Relaxed surfaces of Na4MnO4 (P-1)

Miller indices refer to the conventional cell with roughly a = 5.5 Å, b = 5.8 Å, c = 8.5 Å, alpha = 88.2°, beta = 71.1°, gamma = 67.9°. A slab's termination, or an adsorbate's site, needn't be the most stable one. Unless it was free, the lattice is the bulk crystal's, which may come from another functional.

A (011) slab with H added as an adsorbate (1 H, 4 Mn, 16 Na and 16 O atoms, net moment 13 μB), relaxed in r2SCAN with the first 19 atoms held:
37
Lattice="5.5593 0 0 -0.5856 10.1066 0 0 0 22.5045" pbc="T T F"
Na -0.193 9.989 6.314
Na 0.796 5.409 6.381
O 0.479 7.682 6.38
O 5.395 2.098 6.653
Na 3.961 3.765 7.057
Na 2.323 8.775 7.257
O 2.113 0.813 7.479
Mn 1.186 2.323 7.734
O 1.883 4.014 7.778
O 4.739 5.798 7.962
Mn -0.206 7.516 7.98
O 4.36 8.972 8.325
Na 4.17 1.046 8.522
Na 2.623 5.91 8.837
O 1.18 7.78 9.06
O 0.502 2.225 9.36
Na 0.688 10.065 9.497
Na 0.171 4.502 9.623
Na 3.027 8.582 10.382
Na 2.494 2.99 10.543
O 3.366 0.733 10.753
O 1.984 5.292 10.945
Na 0.551 7.163 11.169
Na 5.182 1.978 11.42
O 4.364 4.083 11.683
Mn 3.369 5.546 12.018
O 3.968 7.259 12.012
Mn 2.386 0.61 12.284
O 1.234 8.976 12.325
O 1.593 2.224 12.56
Na 0.83 4.336 12.767
Na 4.662 9.29 12.869
O 2.713 5.372 13.63
Na 3.36 3.092 13.658
Na 2.372 7.616 13.656
O 3.889 0.707 13.839
H 3.559 0.598 14.735

A (011) slab with H added as an adsorbate (1 H, 4 Mn, 16 Na and 16 O atoms, net moment 13 μB), relaxed in r2SCAN with the first 19 atoms held:
37
Lattice="5.5593 0 0 -0.5856 10.1066 0 0 0 22.5045" pbc="T T F"
Na -0.193 9.989 6.314
Na 0.796 5.409 6.381
O 0.479 7.682 6.38
O 5.395 2.098 6.653
Na 3.961 3.765 7.057
Na 2.323 8.775 7.257
O 2.113 0.813 7.479
Mn 1.186 2.323 7.734
O 1.883 4.014 7.778
O 4.739 5.798 7.962
Mn -0.206 7.516 7.98
O 4.36 8.972 8.325
Na 4.17 1.046 8.522
Na 2.623 5.91 8.837
O 1.18 7.78 9.06
O 0.502 2.225 9.36
Na 0.688 10.065 9.497
Na 0.171 4.502 9.623
Na 3.027 8.582 10.382
O 3.29 0.743 10.646
Na 2.431 2.942 10.589
O 1.925 5.256 10.957
Na 0.535 7.196 11.166
Na 5.116 1.947 11.362
O 4.303 4.087 11.643
Mn 3.327 5.538 12.014
O 3.97 7.239 12.055
O 1.247 9.027 12.331
Mn 2.79 0.498 12.37
O 1.431 2.157 12.836
Na 0.74 4.394 12.79
Na 4.772 9.266 13
O 4.236 1.074 13.325
H 0.652 1.784 13.287
O 2.663 5.366 13.628
Na 3.332 3.105 13.732
Na 2.342 7.593 13.657

A (011) slab (4 Mn, 16 Na and 16 O atoms, net moment 12 μB), relaxed in r2SCAN with the first 19 atoms held:
36
Lattice="5.5593 0 0 -0.5856 10.1066 0 0 0 22.5045" pbc="T T F"
Na -0.193 9.989 6.314
Na 0.796 5.409 6.381
O 0.479 7.682 6.38
O 5.395 2.098 6.653
Na 3.961 3.765 7.057
Na 2.323 8.775 7.257
O 2.113 0.813 7.479
Mn 1.186 2.323 7.734
O 1.883 4.014 7.778
O 4.739 5.798 7.962
Mn -0.206 7.516 7.98
O 4.36 8.972 8.325
Na 4.17 1.046 8.522
Na 2.623 5.91 8.837
O 1.18 7.78 9.06
O 0.502 2.225 9.36
Na 0.688 10.065 9.497
Na 0.171 4.502 9.623
Na 3.027 8.582 10.382
Na 2.506 3.018 10.506
O 3.277 0.751 10.642
O 2.015 5.302 10.945
Na 0.574 7.175 11.168
Na 5.17 1.934 11.481
O 4.394 4.116 11.673
Mn 3.402 5.569 12.023
O 4.022 7.286 12.047
O 1.316 9.071 12.227
Mn 2.597 0.657 12.27
O 1.668 2.165 12.523
Na 0.872 4.311 12.746
Na 4.797 9.323 12.951
O 3.951 0.891 13.347
O 2.718 5.403 13.624
Na 2.4 7.673 13.623
Na 3.387 3.1 13.689
